Relaxed structures from a DFT study of interstitial Mg at the threading edge (a-type) dislocation in GaN (P63mc)

They can include metastable forms and reference structures, such as a clean host or a free molecule. Learned potentials proposed many of the starting structures, and made any amorphous part.

The defect in the dipole's cell (Ga340MgN340), relaxed in r2SCAN:
681
Lattice="27.1075 0 -0.0001 1.6682 27.6389 -0.0003 0 0 10.3674" pbc="T T T"
Ga 19.433 0.178 0.008
Ga 16.03 0.355 0.013
Ga 12.641 0.55 0.009
Ga 5.906 0.709 0.002
Ga 9.261 0.712 0.005
Ga 17.809 2.949 0.004
Ga 21.121 2.89 0.001
Ga 14.449 3.112 0.005
Ga 4.131 3.295 -0.001
Ga 11.045 3.321 0.003
Ga 7.592 3.476 0.003
Ga 19.514 5.639 0
Ga 16.256 5.731 -0.001
Ga 18.035 8.444 0.004
Ga 21.157 8.382 0.002
Ga 24.289 8.404 -0.001
Ga 14.952 8.583 0.003
Ga 11.944 8.792 0
Ga 19.64 11.192 0.005
Ga 22.707 11.158 0.001
Ga 16.608 11.333 0.006
Ga 13.618 11.535 0.001
Ga 21.182 13.93 0.005
Ga 18.17 14.077 0.01
Ga 15.191 14.293 0.006
Ga 12.214 14.511 0.003
Ga 19.714 16.777 0.014
Ga 16.761 17.052 0.014
Ga 13.766 17.246 0.01
Ga 10.723 17.375 0.004
Ga 18.42 19.786 0.037
Ga 15.397 19.978 0.019
Ga 12.318 20.112 0.01
Ga 9.202 20.172 0.002
Ga 17.269 22.651 0.012
Ga 14.054 22.809 0.011
Ga 10.834 22.903 0.005
Ga 22.778 25.016 0.015
Ga 19.253 25.253 0.023
Ga 15.878 25.428 0.014
Ga 9.241 25.647 0.002
Ga 12.543 25.585 0.007
Ga 21.303 19.276 0.126
Ga 20.366 22.562 0.128
N 24.15 19.459 1.839
N 24.289 8.409 1.948
N 27.402 8.525 1.945
N 3.335 8.741 1.937
N 11.932 8.814 1.938
N 6.162 9.151 1.891
N 9.117 9.2 1.886
N 19.646 11.208 1.946
N 22.705 11.171 1.941
N 25.758 11.255 1.937
N 16.617 11.354 1.949
N 1.658 11.458 1.934
N 13.626 11.557 1.943
N 4.588 11.777 1.921
N 10.692 11.833 1.924
N 7.635 11.927 1.917
N 21.187 13.955 1.937
N 24.215 13.977 1.928
N 18.187 14.107 1.948
N 27.21 14.173 1.926
N 15.206 14.316 1.948
N 3.062 14.461 1.928
N 12.229 14.534 1.94
N 6.1 14.628 1.929
N 9.182 14.65 1.933
N 22.706 16.679 1.917
N 19.737 16.836 1.943
N 25.684 16.853 1.904
N 1.527 17.171 1.925
N 4.564 17.347 1.932
N 7.644 17.417 1.938
N 10.728 17.388 1.944
N 27.036 19.884 1.914
N 2.977 20.061 1.928
N 6.078 20.157 1.94
N 9.201 20.177 1.947
N 25.164 22.546 1.852
N 28.327 22.721 1.915
N 4.407 22.844 1.94
N 19.435 0.142 1.977
N 22.787 0.147 1.969
N 16.034 0.32 1.977
N 26.209 0.328 1.96
N 2.513 0.52 1.961
N 12.64 0.522 1.973
N 5.905 0.689 1.969
N 9.259 0.694 1.974
N 17.811 2.924 1.969
N 21.12 2.87 1.965
N 24.438 2.912 1.963
N 0.711 3.063 1.962
N 14.449 3.084 1.97
N 4.131 3.262 1.967
N 11.044 3.289 1.973
N 7.59 3.467 1.983
N 19.513 5.63 1.961
N 22.76 5.616 1.959
N 16.252 5.722 1.964
N 26.033 5.684 1.958
N 2.256 5.842 1.962
N 12.938 5.893 1.967
N 5.676 6.114 1.974
N 9.523 6.17 1.975
N 21.157 8.387 1.951
N 18.034 8.453 1.953
N 14.946 8.599 1.951
N 16.773 17.074 1.954
N 13.776 17.267 1.95
N 21.32 19.556 1.955
N 18.407 19.813 1.963
N 15.389 19.997 1.959
N 12.315 20.121 1.953
N 20.477 22.446 1.997
N 17.244 22.652 1.959
N 14.038 22.807 1.963
N 7.618 22.91 1.951
N 10.829 22.898 1.958
N 22.784 24.964 1.988
N 19.262 25.203 1.987
N 26.297 25.237 1.956
N 2.593 25.437 1.951
N 15.872 25.406 1.974
N 5.935 25.581 1.957
N 9.239 25.632 1.964
N 12.539 25.569 1.969
Ga 19.456 2.004 2.598
Ga 22.781 2.006 2.593
Ga 16.094 2.159 2.602
Ga 26.16 2.162 2.592
Ga 2.461 2.353 2.595
Ga 12.704 2.36 2.602
Ga 5.891 2.542 2.6
Ga 9.289 2.55 2.602
Ga 21.132 4.716 2.595
Ga 17.861 4.771 2.596
Ga 24.409 4.757 2.592
Ga 0.626 4.895 2.592
Ga 14.552 4.92 2.597
Ga 4.02 5.092 2.599
Ga 11.168 5.125 2.6
Ga 7.582 5.327 2.637
Ga 19.575 7.472 2.597
Ga 22.73 7.457 2.595
Ga 25.885 7.522 2.593
Ga 16.439 7.562 2.598
Ga 1.902 7.662 2.594
Ga 13.345 7.714 2.598
Ga 4.933 7.874 2.595
Ga 10.344 7.923 2.595
Ga 21.165 10.221 2.596
Ga 24.256 10.243 2.593
Ga 18.089 10.291 2.599
Ga 15.053 10.442 2.598
Ga 27.324 10.361 2.59
Ga 3.23 10.577 2.587
Ga 12.061 10.651 2.592
Ga 6.147 10.944 2.588
Ga 9.144 10.981 2.588
Ga 19.648 13.035 2.6
Ga 22.706 12.993 2.592
Ga 25.764 13.079 2.586
Ga 16.635 13.193 2.6
Ga 1.664 13.291 2.583
Ga 13.65 13.399 2.595
Ga 4.624 13.587 2.587
Ga 10.678 13.64 2.593
Ga 7.647 13.722 2.59
Ga 21.18 15.762 2.601
Ga 24.238 15.782 2.586
Ga 18.187 15.937 2.608
Ga 27.244 15.993 2.577
Ga 15.216 16.158 2.601
Ga 3.095 16.285 2.582
Ga 6.121 16.443 2.588
Ga 12.221 16.358 2.598
Ga 9.18 16.465 2.593
Ga 22.709 18.45 2.604
Ga 25.711 18.64 2.564
Ga 19.775 18.652 2.636
Ga 16.835 18.913 2.612
Ga 1.514 19.003 2.573
Ga 13.816 19.1 2.603
Ga 4.553 19.172 2.583
Ga 7.645 19.242 2.59
Ga 10.744 19.215 2.596
Ga 24.251 21.136 2.58
Ga 18.743 21.626 2.627
Ga 26.867 21.716 2.57
Ga 15.59 21.823 2.608
Ga 2.853 21.886 2.576
Ga 6.03 21.986 2.584
Ga 9.22 22.008 2.591
Ga 12.408 21.952 2.597
Ga 20.908 24.227 2.641
Ga 24.636 24.299 2.584
Ga 17.497 24.465 2.613
Ga 28.063 24.531 2.574
Ga 14.163 24.637 2.601
Ga 4.301 24.672 2.582
Ga 7.599 24.744 2.589
Ga 10.874 24.733 2.595
Ga 22.775 26.868 2.597
Ga 19.356 27.035 2.612
Ga 26.211 27.067 2.588
Ga 15.957 27.238 2.604
Ga 2.521 27.263 2.588
Ga 5.909 27.42 2.591
Ga 12.584 27.411 2.599
Ga 9.251 27.476 2.595
Ga 7.654 8.441 2.717
Mg 21.626 21.214 3.132
N 23.669 21.293 4.309
N 19.578 7.47 4.544
N 22.729 7.458 4.542
N 25.879 7.523 4.538
N 16.448 7.555 4.543
N 1.885 7.657 4.532
N 13.368 7.699 4.536
N 4.903 7.852 4.523
N 10.383 7.894 4.522
N 7.66 8.15 4.511
N 21.165 10.213 4.538
N 24.259 10.236 4.534
N 18.085 10.276 4.541
N 27.329 10.35 4.53
N 15.048 10.42 4.539
N 3.239 10.561 4.526
N 12.055 10.629 4.531
N 6.165 10.9 4.505
N 9.133 10.941 4.504
N 19.64 13.018 4.536
N 22.708 12.985 4.529
N 25.771 13.074 4.524
N 16.621 13.168 4.54
N 1.678 13.278 4.523
N 13.633 13.374 4.537
N 4.641 13.563 4.518
N 10.663 13.616 4.524
N 7.649 13.701 4.517
N 21.17 15.749 4.527
N 24.228 15.793 4.513
N 18.172 15.91 4.543
N 27.239 15.997 4.514
N 15.198 16.13 4.543
N 3.103 16.267 4.52
N 12.206 16.337 4.537
N 6.125 16.428 4.525
N 9.174 16.45 4.53
N 22.631 18.495 4.508
N 19.748 18.623 4.549
N 25.637 18.692 4.49
N 1.492 18.99 4.514
N 13.803 19.082 4.547
N 4.545 19.163 4.527
N 7.639 19.234 4.535
N 10.736 19.205 4.541
N 26.713 21.702 4.523
N 2.808 21.885 4.532
N 6.015 21.989 4.54
N 9.213 22.01 4.547
N 24.611 24.313 4.548
N 28.045 24.537 4.539
N 4.292 24.686 4.545
N 19.454 2.022 4.563
N 22.784 2.026 4.558
N 16.098 2.177 4.563
N 26.16 2.191 4.553
N 2.46 2.385 4.557
N 12.705 2.389 4.565
N 5.891 2.565 4.569
N 9.288 2.571 4.572
N 21.133 4.727 4.553
N 17.864 4.784 4.555
N 24.409 4.774 4.55
N 0.621 4.919 4.55
N 14.56 4.936 4.556
N 4.016 5.12 4.56
N 11.173 5.149 4.564
N 7.585 5.336 4.595
N 16.811 18.882 4.55
N 18.708 21.604 4.567
N 15.579 21.821 4.564
N 12.401 21.952 4.554
N 20.966 24.166 4.596
N 17.508 24.481 4.577
N 10.873 24.747 4.557
N 14.165 24.654 4.565
N 7.595 24.758 4.551
N 22.771 26.886 4.571
N 19.367 27.032 4.575
N 26.207 27.092 4.553
N 2.517 27.29 4.551
N 15.958 27.265 4.567
N 5.909 27.444 4.556
N 12.582 27.434 4.565
N 9.25 27.496 4.561
Ga 24.047 19.569 5.129
Ga 24.939 22.483 5.13
Ga 19.427 0.166 5.19
Ga 22.785 0.172 5.184
Ga 16.04 0.335 5.195
Ga 26.206 0.359 5.182
Ga 12.642 0.55 5.193
Ga 2.512 0.551 5.183
Ga 5.906 0.71 5.186
Ga 9.261 0.713 5.189
Ga 17.809 2.945 5.188
Ga 21.119 2.886 5.185
Ga 24.439 2.937 5.182
Ga 0.71 3.094 5.182
Ga 14.452 3.107 5.188
Ga 4.13 3.296 5.183
Ga 11.046 3.321 5.187
Ga 7.592 3.476 5.187
Ga 19.514 5.638 5.184
Ga 22.76 5.626 5.182
Ga 16.257 5.73 5.183
Ga 26.029 5.698 5.179
Ga 2.249 5.857 5.175
Ga 12.946 5.901 5.177
Ga 5.678 6.138 5.172
Ga 9.52 6.201 5.171
Ga 18.036 8.444 5.187
Ga 21.157 8.383 5.186
Ga 24.288 8.406 5.183
Ga 27.399 8.517 5.181
Ga 14.952 8.583 5.187
Ga 3.329 8.724 5.181
Ga 11.944 8.79 5.183
Ga 6.199 9.096 5.162
Ga 9.093 9.145 5.159
Ga 19.641 11.195 5.189
Ga 22.706 11.164 5.185
Ga 25.763 11.247 5.18
Ga 16.609 11.334 5.189
Ga 1.667 11.443 5.178
Ga 13.618 11.534 5.185
Ga 4.611 11.748 5.174
Ga 10.676 11.805 5.178
Ga 7.638 11.902 5.174
Ga 21.181 13.945 5.189
Ga 24.216 13.979 5.178
Ga 18.174 14.085 5.193
Ga 27.219 14.166 5.174
Ga 15.191 14.29 5.19
Ga 3.082 14.439 5.175
Ga 12.214 14.51 5.186
Ga 6.11 14.611 5.178
Ga 9.177 14.633 5.181
Ga 22.679 16.709 5.18
Ga 19.725 16.825 5.206
Ga 25.669 16.875 5.167
Ga 16.759 17.047 5.198
Ga 1.536 17.152 5.169
Ga 13.764 17.245 5.193
Ga 4.57 17.332 5.177
Ga 7.644 17.406 5.182
Ga 10.721 17.374 5.188
Ga 18.384 19.787 5.208
Ga 27.005 19.862 5.155
Ga 2.961 20.048 5.172
Ga 15.382 19.982 5.202
Ga 12.31 20.113 5.194
Ga 6.071 20.152 5.18
Ga 9.198 20.172 5.186
Ga 17.25 22.648 5.223
Ga 28.251 22.708 5.169
Ga 4.384 22.849 5.176
Ga 14.036 22.812 5.198
Ga 7.611 22.917 5.183
Ga 10.826 22.904 5.19
Ga 22.745 24.997 5.195
Ga 19.292 25.168 5.217
Ga 26.28 25.255 5.175
Ga 15.88 25.427 5.2
Ga 2.582 25.457 5.176
Ga 5.932 25.6 5.181
Ga 9.24 25.648 5.187
Ga 12.541 25.587 5.192
Ga 21.229 19.656 5.303
Ga 20.53 22.218 5.331
N 24.096 19.558 7.049
N 26.202 0.318 7.145
N 2.508 0.515 7.145
N 21.121 2.871 7.149
N 24.437 2.911 7.147
N 0.709 3.06 7.145
N 19.513 5.63 7.145
N 22.761 5.616 7.142
N 16.251 5.723 7.148
N 26.033 5.684 7.142
N 2.255 5.841 7.145
N 21.157 8.387 7.135
N 24.29 8.409 7.132
N 18.034 8.453 7.137
N 27.402 8.525 7.128
N 14.945 8.599 7.135
N 3.334 8.743 7.121
N 11.932 8.814 7.122
N 6.162 9.151 7.075
N 9.117 9.199 7.07
N 19.645 11.207 7.13
N 22.705 11.171 7.125
N 25.759 11.256 7.12
N 16.616 11.352 7.132
N 1.656 11.463 7.118
N 13.625 11.557 7.127
N 4.588 11.777 7.105
N 10.692 11.833 7.108
N 7.634 11.927 7.101
N 21.186 13.952 7.121
N 24.217 13.977 7.11
N 18.183 14.102 7.131
N 27.204 14.186 7.112
N 15.204 14.316 7.132
N 3.061 14.463 7.112
N 12.227 14.534 7.123
N 6.099 14.629 7.113
N 9.181 14.65 7.117
N 22.708 16.667 7.097
N 19.727 16.828 7.137
N 25.668 16.889 7.096
N 16.768 17.075 7.14
N 1.524 17.175 7.108
N 4.56 17.348 7.116
N 13.772 17.266 7.133
N 7.642 17.417 7.122
N 10.726 17.388 7.128
N 18.4 19.819 7.149
N 27.018 19.878 7.089
N 15.386 19.995 7.143
N 2.963 20.058 7.112
N 12.312 20.121 7.137
N 6.071 20.156 7.123
N 9.198 20.177 7.131
N 24.927 22.459 7.091
N 28.24 22.693 7.117
N 4.379 22.836 7.128
N 7.609 22.908 7.136
N 10.827 22.897 7.143
N 26.273 25.211 7.139
N 2.578 25.423 7.136
N 5.929 25.577 7.141
N 9.237 25.63 7.148
N 22.783 0.145 7.154
N 19.433 0.151 7.16
N 16.03 0.327 7.159
N 12.64 0.521 7.157
N 5.903 0.687 7.153
N 9.258 0.693 7.158
N 17.81 2.927 7.153
N 14.447 3.086 7.153
N 4.129 3.26 7.151
N 11.043 3.289 7.156
N 7.59 3.466 7.167
N 12.937 5.894 7.15
N 5.675 6.113 7.158
N 9.522 6.17 7.159
N 21.31 19.562 7.17
N 20.473 22.459 7.186
N 17.267 22.634 7.177
N 14.042 22.804 7.152
N 22.764 24.977 7.172
N 19.26 25.215 7.176
N 15.875 25.403 7.16
N 12.539 25.568 7.153
Ga 22.663 18.463 7.726
Ga 25.649 18.704 7.734
Ga 26.701 21.686 7.729
Ga 19.456 2.007 7.78
Ga 22.781 2.004 7.775
Ga 16.092 2.163 7.782
Ga 26.157 2.156 7.775
Ga 2.458 2.349 7.778
Ga 12.704 2.36 7.785
Ga 5.89 2.541 7.784
Ga 9.289 2.549 7.786
Ga 21.132 4.716 7.778
Ga 17.861 4.773 7.779
Ga 24.409 4.756 7.775
Ga 0.625 4.893 7.776
Ga 14.551 4.921 7.78
Ga 4.019 5.09 7.782
Ga 11.167 5.125 7.784
Ga 7.581 5.326 7.821
Ga 19.575 7.473 7.78
Ga 22.731 7.458 7.778
Ga 25.885 7.522 7.776
Ga 16.438 7.562 7.782
Ga 1.901 7.662 7.777
Ga 13.344 7.714 7.782
Ga 4.932 7.874 7.779
Ga 10.343 7.923 7.779
Ga 21.165 10.222 7.779
Ga 24.256 10.244 7.775
Ga 18.088 10.291 7.782
Ga 15.052 10.441 7.781
Ga 27.324 10.361 7.773
Ga 3.228 10.579 7.771
Ga 12.06 10.651 7.775
Ga 6.147 10.944 7.771
Ga 9.144 10.981 7.771
Ga 19.646 13.034 7.78
Ga 22.707 12.995 7.773
Ga 25.764 13.081 7.767
Ga 16.632 13.191 7.782
Ga 1.66 13.299 7.766
Ga 13.648 13.399 7.778
Ga 4.623 13.588 7.77
Ga 10.676 13.64 7.777
Ga 7.646 13.722 7.773
Ga 21.178 15.764 7.773
Ga 24.237 15.786 7.758
Ga 18.183 15.936 7.781
Ga 27.229 16.015 7.757
Ga 15.213 16.159 7.783
Ga 3.089 16.288 7.765
Ga 6.118 16.444 7.772
Ga 12.219 16.358 7.781
Ga 9.178 16.466 7.776
Ga 19.805 18.676 7.77
Ga 16.845 18.921 7.79
Ga 1.49 19.008 7.756
Ga 13.817 19.099 7.785
Ga 4.543 19.175 7.766
Ga 7.641 19.243 7.773
Ga 10.742 19.216 7.779
Ga 18.875 21.624 7.774
Ga 15.611 21.82 7.781
Ga 2.803 21.881 7.755
Ga 6.015 21.985 7.767
Ga 9.216 22.008 7.775
Ga 12.411 21.951 7.781
Ga 20.91 24.171 7.777
Ga 24.59 24.282 7.754
Ga 17.514 24.456 7.779
Ga 28.04 24.513 7.759
Ga 14.167 24.634 7.782
Ga 4.292 24.667 7.766
Ga 7.595 24.743 7.773
Ga 10.874 24.732 7.778
Ga 22.765 26.867 7.776
Ga 19.354 27.039 7.778
Ga 26.2 27.051 7.769
Ga 15.959 27.235 7.784
Ga 2.514 27.254 7.771
Ga 5.906 27.417 7.774
Ga 12.584 27.41 7.782
Ga 9.25 27.475 7.779
Ga 7.653 8.441 7.901
Ga 23.672 21.21 7.86
N 19.456 2.029 9.746
N 22.785 2.029 9.741
N 16.094 2.189 9.746
N 26.161 2.191 9.736
N 2.46 2.385 9.74
N 12.704 2.389 9.749
N 21.134 4.73 9.736
N 17.864 4.787 9.739
N 24.409 4.774 9.734
N 0.622 4.918 9.733
N 14.559 4.939 9.74
N 4.016 5.119 9.743
N 11.173 5.149 9.747
N 19.578 7.471 9.728
N 22.73 7.458 9.725
N 25.88 7.522 9.721
N 16.448 7.556 9.727
N 1.886 7.655 9.715
N 13.367 7.7 9.72
N 4.904 7.851 9.707
N 10.384 7.894 9.706
N 7.661 8.149 9.695
N 21.165 10.211 9.721
N 24.261 10.233 9.717
N 18.083 10.275 9.724
N 27.333 10.345 9.713
N 15.048 10.42 9.723
N 3.241 10.559 9.709
N 12.055 10.63 9.714
N 6.166 10.899 9.689
N 9.133 10.941 9.687
N 19.638 13.014 9.719
N 22.712 12.979 9.712
N 25.782 13.062 9.705
N 16.618 13.167 9.723
N 1.683 13.276 9.706
N 13.634 13.376 9.721
N 4.644 13.563 9.702
N 10.664 13.617 9.708
N 7.65 13.701 9.7
N 21.177 15.736 9.709
N 24.259 15.762 9.691
N 18.164 15.904 9.722
N 27.252 15.992 9.695
N 15.202 16.136 9.727
N 3.108 16.267 9.704
N 12.208 16.339 9.72
N 6.127 16.428 9.708
N 9.176 16.45 9.713
N 22.717 18.412 9.663
N 19.755 18.61 9.72
N 25.662 18.684 9.663
N 16.844 18.897 9.737
N 1.498 18.991 9.7
N 13.817 19.084 9.732
N 4.549 19.164 9.71
N 7.643 19.235 9.718
N 10.742 19.205 9.725
N 23.565 21.298 9.722
N 26.706 21.692 9.684
N 15.617 21.815 9.745
N 2.808 21.884 9.71
N 6.017 21.989 9.722
N 9.219 22.01 9.73
N 12.416 21.951 9.738
N 24.608 24.318 9.725
N 28.041 24.538 9.724
N 4.292 24.687 9.728
N 10.875 24.745 9.74
N 14.17 24.651 9.748
N 7.596 24.758 9.734
N 26.207 27.093 9.734
N 2.516 27.289 9.733
N 5.909 27.443 9.739
N 12.583 27.432 9.748
N 9.25 27.495 9.744
N 5.891 2.564 9.752
N 9.288 2.571 9.755
N 7.586 5.336 9.778
N 18.852 21.607 9.766
N 20.951 24.241 9.774
N 17.518 24.483 9.756
N 22.772 26.894 9.755
N 19.361 27.073 9.751
N 15.96 27.266 9.75
Ga 6.199 9.095 10.346
Ga 9.093 9.145 10.343
Ga 25.684 16.869 10.338
Ga 24.086 19.553 10.292
Ga 27.013 19.866 10.332
Ga 24.964 22.482 10.279
Ga 28.248 22.704 10.326
Ga 22.789 0.178 10.366
Ga 26.207 0.359 10.364
Ga 2.512 0.551 10.366
Ga 24.44 2.938 10.365
Ga 0.711 3.094 10.365
Ga 22.76 5.626 10.366
Ga 26.03 5.697 10.362
Ga 2.25 5.856 10.358
Ga 12.945 5.903 10.361
Ga 5.679 6.138 10.355
Ga 9.52 6.201 10.355
Ga 27.4 8.514 10.365
Ga 3.33 8.723 10.364
Ga 25.768 11.239 10.364
Ga 1.669 11.441 10.36
Ga 4.612 11.748 10.358
Ga 10.676 11.805 10.362
Ga 7.639 11.902 10.358
Ga 24.228 13.956 10.363
Ga 27.225 14.162 10.355
Ga 3.084 14.438 10.358
Ga 6.112 14.611 10.361
Ga 9.178 14.634 10.365
Ga 22.718 16.635 10.363
Ga 1.541 17.152 10.351
Ga 4.573 17.333 10.36
Ga 7.646 17.406 10.365
Ga 2.966 20.05 10.353
Ga 6.075 20.152 10.363
Ga 4.385 22.848 10.355
Ga 7.614 22.916 10.365
Ga 26.28 25.258 10.358
Ga 2.583 25.457 10.359
Ga 5.933 25.6 10.364
